Relaxed structures from a DFT study of rock-salt MgO with 2 Be for Mg in 16 formula units; one quasi-random cell, (001) film clamped to the lattice of NbN

They can include metastable forms, forms that only their symmetry keeps from distorting, and reference structures, such as a clean host or a free molecule. Many lattices were held, and may come from another functional. Learned potentials proposed many of the starting structures, and made any amorphous part.

A crystal, started in the rock salt structure (2 Be, 14 Mg and 16 O atoms), loosely relaxed in PBEsol while clamped as a (001) film:
32
Lattice="4.4339 4.3416 4.0508 4.344 4.4059 -4.0894 -4.439 4.411 -4.0945" pbc="T T T"
Mg -0.034 8.833 -8.109
Mg -0.177 6.628 -6.099
O 2.136 6.761 -6.069
O 2.163 8.719 -4.249
Mg 2.17 10.898 -4.198
O 4.22 6.53 -4.068
O 4.339 10.993 -4.099
O -2.187 4.505 -4.028
O -0.244 6.458 -4.015
Mg 2.171 6.483 -4.035
Be -1.81 6.008 -3.596
O -2.179 6.618 -2.174
O 2.155 10.891 -2.179
Mg 4.401 6.479 -2.082
O 4.366 8.749 -2.058
O -0.009 8.756 -2.073
Mg 2.211 8.792 -2.08
O -0.168 4.254 -1.983
Mg 2.177 4.26 -1.997
O 4.197 4.344 -2.022
Mg 0.029 6.633 -1.999
O 2.103 6.642 -2.042
Be -1.764 3.887 -1.662
Mg 0.125 4.286 0.043
Mg 4.309 4.383 -0.038
O 2.167 4.555 0.01
O 4.408 6.532 -0.036
Mg 2.187 6.6 0.012
Mg 4.417 8.628 -0.024
O 6.507 8.73 -0.038
Mg 2.217 4.301 1.993
Mg 4.553 6.435 2.066

A crystal, started in the rock salt structure (2 Be, 14 Mg and 16 O atoms), relaxed in PBEsol while clamped as a (001) film:
32
Lattice="4.3913 4.348 4.0487 4.3866 4.3995 -4.0873 -4.3964 4.4046 -4.0924" pbc="T T T"
O 2.001 6.811 -6.099
O 0.079 8.76 -6.118
Be 1.67 8.368 -5.816
O 2.062 8.771 -4.298
Mg 2.219 10.942 -4.247
Mg 2.246 6.57 -4.093
O 4.262 6.611 -4.118
O -2.18 4.542 -4.037
O -0.24 6.488 -4.046
Be -1.787 6.039 -3.61
O 2.215 10.937 -2.228
O 0.199 4.394 -2.062
Mg 4.417 6.644 -2.123
O 2.191 6.712 -2.084
Mg 2.181 8.843 -2.11
O 4.383 8.785 -2.113
Mg 4.25 10.884 -2.089
Mg 0.164 2.279 -2.019
Mg 2.225 4.32 -2.033
Mg 0.096 6.564 -2.043
Mg 0.103 4.361 -0.079
O -0.024 6.615 -0.061
O 4.394 6.624 -0.061
O 6.611 8.799 -0.088
Mg 0.027 0.079 -0.013
Mg 4.269 4.471 0.014
O 2.232 4.632 -0.023
Mg 2.189 6.679 -0.014
Mg 4.448 8.706 -0.019
O 2.205 2.262 1.883
Mg 2.209 4.354 1.952
O 4.415 4.426 2.003

A crystal, started in the rock salt structure (2 Be, 14 Mg and 16 O atoms), relaxed in r2SCAN+rVV10 while clamped as a (001) film:
32
Lattice="4.4147 4.3693 4.0056 4.4126 4.4243 -4.0466 -4.4193 4.4289 -4.0512" pbc="T T T"
O 0.065 8.803 -6.054
O 1.976 6.854 -6.032
Be 1.644 8.392 -5.743
O 2.061 8.827 -4.257
Mg 2.247 10.99 -4.217
O 2.242 4.479 -4.097
Mg 2.274 6.599 -4.057
O 4.276 6.65 -4.085
O -2.197 4.564 -3.992
O -0.248 6.491 -4
Be -1.783 6.045 -3.555
O 2.233 10.989 -2.21
Mg 4.441 6.699 -2.107
O 2.202 6.767 -2.066
O 4.407 8.828 -2.098
Mg 2.19 8.889 -2.096
Mg 4.266 10.929 -2.065
Mg 0.2 2.297 -1.998
Mg 2.247 4.328 -2.016
O 0.228 4.41 -2.042
Mg 0.124 6.607 -2.031
Mg 0.116 4.394 -0.082
O -0.03 6.642 -0.067
O 4.417 6.666 -0.06
Mg 0.024 0.083 -0.012
Mg 4.286 4.537 0.011
O 2.252 4.676 -0.023
Mg 2.199 6.721 -0.01
Mg 4.482 8.75 -0.023
O 2.203 2.285 1.856
Mg 2.226 4.361 1.929
O 4.444 4.45 1.979

A crystal, started in the rock salt structure (2 Be, 14 Mg and 16 O atoms), relaxed in LDA while clamped as a (001) film:
32
Lattice="4.3646 4.3283 3.9908 4.3581 4.3769 -4.0257 -4.3701 4.3824 -4.0313" pbc="T T T"
O 1.976 6.775 -6.008
O 0.071 8.714 -6.027
Be 1.659 8.328 -5.748
O 2.05 8.733 -4.238
Mg 2.207 10.883 -4.183
O 2.207 4.428 -4.072
O 4.228 6.577 -4.057
O -2.17 4.514 -3.956
O -0.238 6.447 -3.986
Mg 2.23 6.538 -4.034
Be -1.776 6.009 -3.559
O 2.201 10.878 -2.18
Mg 4.388 6.617 -2.089
O 4.351 8.74 -2.077
Mg 2.165 8.797 -2.077
Mg 4.224 10.829 -2.052
Mg 0.171 2.267 -1.989
Mg 2.215 4.289 -2.002
O 0.205 4.37 -2.03
Mg 0.101 6.535 -2.013
O 2.175 6.69 -2.05
Mg 0.098 4.343 -0.076
O -0.029 6.58 -0.056
O 4.368 6.592 -0.055
Mg 0.021 0.079 -0.011
Mg 4.246 4.461 0.011
O 2.221 4.617 -0.022
Mg 2.174 6.645 -0.01
Mg 4.42 8.663 -0.016
O 2.187 2.262 1.853
Mg 2.197 4.33 1.926
O 4.393 4.403 1.975
